Relaxed point defects in Sc6Pd7Al16 (Fm-3m)

Each is one defect in a periodic cell, named by the atoms that it adds and removes. Nearby atoms may have rearranged, and its site needn't be the most stable one. Unless it was free, the lattice is the bulk crystal's, which may come from another functional.

One interstitial N atom (Al32NPd14Sc12), relaxed in r2SCAN with the lattice free:
59
Lattice="-6.1893 0 6.1893 6.1893 0 6.1893 0 12.4139 0" pbc="T T T"
Sc 0.002 2.394 0.025
Pd 0.002 6.176 0.025
Sc 0.002 9.959 0.025
Al -1.488 4.698 1.515
Al 1.493 4.698 1.515
Al -1.488 7.655 1.515
Al 1.493 7.655 1.515
Al -2.049 2.035 2.076
Al 2.054 2.035 2.076
Al -2.049 10.318 2.076
Al 2.054 10.318 2.076
Sc 0.002 12.383 2.406
Pd 0.002 3.092 3.141
Pd -3.092 6.176 3.119
Pd 3.097 6.176 3.119
Pd 0.002 9.26 3.141
Pd -3.092 12.383 3.119
Pd 3.097 12.383 3.119
Sc 0.002 6.176 3.973
Al -2.076 4.101 4.135
Al 2.081 4.101 4.135
Al -2.076 8.252 4.135
Al 2.081 8.252 4.135
Al -4.135 2.035 4.162
Al 4.14 2.035 4.162
Al -4.135 10.318 4.162
Al 4.14 10.318 4.162
Al -1.484 1.478 4.728
Al 1.489 1.478 4.728
Al -4.697 4.698 4.724
Al 4.702 4.698 4.724
Al -4.697 7.655 4.724
Al 4.702 7.655 4.724
Al -1.484 10.875 4.728
Al 1.489 10.875 4.728
Pd -3.07 3.092 6.214
Pd 3.075 3.092 6.214
Sc 0.002 3.945 6.214
Sc -2.238 6.176 6.214
N 0.002 6.176 6.214
Sc 2.243 6.176 6.214
Sc 0.002 8.408 6.214
Pd -3.07 9.26 6.214
Pd 3.075 9.26 6.214
Sc -3.805 12.383 6.214
Pd 0.002 12.383 6.214
Sc 3.81 12.383 6.214
Al -1.484 1.478 7.7
Al 1.489 1.478 7.7
Al -1.484 10.875 7.7
Al 1.489 10.875 7.7
Al -2.076 4.101 8.292
Al 2.081 4.101 8.292
Al -2.076 8.252 8.292
Al 2.081 8.252 8.292
Sc 0.002 6.176 8.455
Pd 0.002 3.092 9.287
Pd 0.002 9.26 9.287
Sc 0.002 12.383 10.021
